Relaxed point defects in Y4TeSe3 (P63/mmc)

Each is one defect in a periodic cell, named by the atoms that it adds and removes. Nearby atoms may have rearranged, and its site needn't be the most stable one. Unless it was free, the lattice is the bulk crystal's, which may come from another functional.

One Te vacancy (Se24Te7Y32), relaxed in r2SCAN+rVV10:
63
Lattice="-8.1741 0 0 4.087 -7.0789 0 0 0 27.5482" pbc="T T T"
Se -4.087 -7.074 0.022
Se -6.126 -3.542 0.022
Se -2.048 -3.542 0.022
Se -4.087 0 0.037
Y -4.087 -4.719 1.773
Y 0 -4.687 1.76
Y -6.158 -1.196 1.76
Y -2.016 -1.196 1.76
Se -2.036 -5.903 3.317
Se 2.036 -5.903 3.317
Se -4.087 -2.352 3.317
Se 0 -2.36 3.388
Y -4.087 -7.05 4.914
Y -6.105 -3.554 4.914
Y -2.069 -3.554 4.914
Y -4.087 0 4.879
Te 0 -4.732 6.887
Te -6.119 -1.173 6.887
Te -2.055 -1.173 6.887
Y -4.087 -7.05 8.86
Y -6.105 -3.554 8.86
Y -2.069 -3.554 8.86
Y -4.087 0 8.895
Se 0 -2.36 10.386
Se -2.036 -5.903 10.457
Se 2.036 -5.903 10.457
Se -4.087 -2.352 10.457
Y -4.087 -4.719 12.001
Y 0 -4.687 12.014
Y -6.158 -1.196 12.014
Y -2.016 -1.196 12.014
Se -4.087 0 13.737
Se -4.087 -7.074 13.753
Se -6.126 -3.542 13.753
Se -2.048 -3.542 13.753
Y -2.043 -5.899 15.487
Y 2.043 -5.899 15.487
Y -4.087 -2.359 15.487
Y 0 -2.36 15.485
Se -4.087 -4.719 17.055
Se 0 -4.72 17.052
Se -6.13 -1.179 17.052
Se -2.044 -1.179 17.052
Y 4.087 -7.078 18.635
Y -2.044 -3.54 18.635
Y 2.044 -3.54 18.635
Y -4.087 0 18.635
Te -2.042 -5.9 20.661
Te 2.042 -5.9 20.661
Te -4.087 -2.358 20.661
Te 0 -2.36 20.661
Y 4.087 -7.078 22.687
Y -2.044 -3.54 22.687
Y 2.044 -3.54 22.687
Y -4.087 0 22.687
Se -4.087 -4.719 24.268
Se 0 -4.72 24.27
Se -6.13 -1.179 24.27
Se -2.044 -1.179 24.27
Y -2.043 -5.899 25.835
Y 2.043 -5.899 25.835
Y -4.087 -2.359 25.835
Y 0 -2.36 25.837
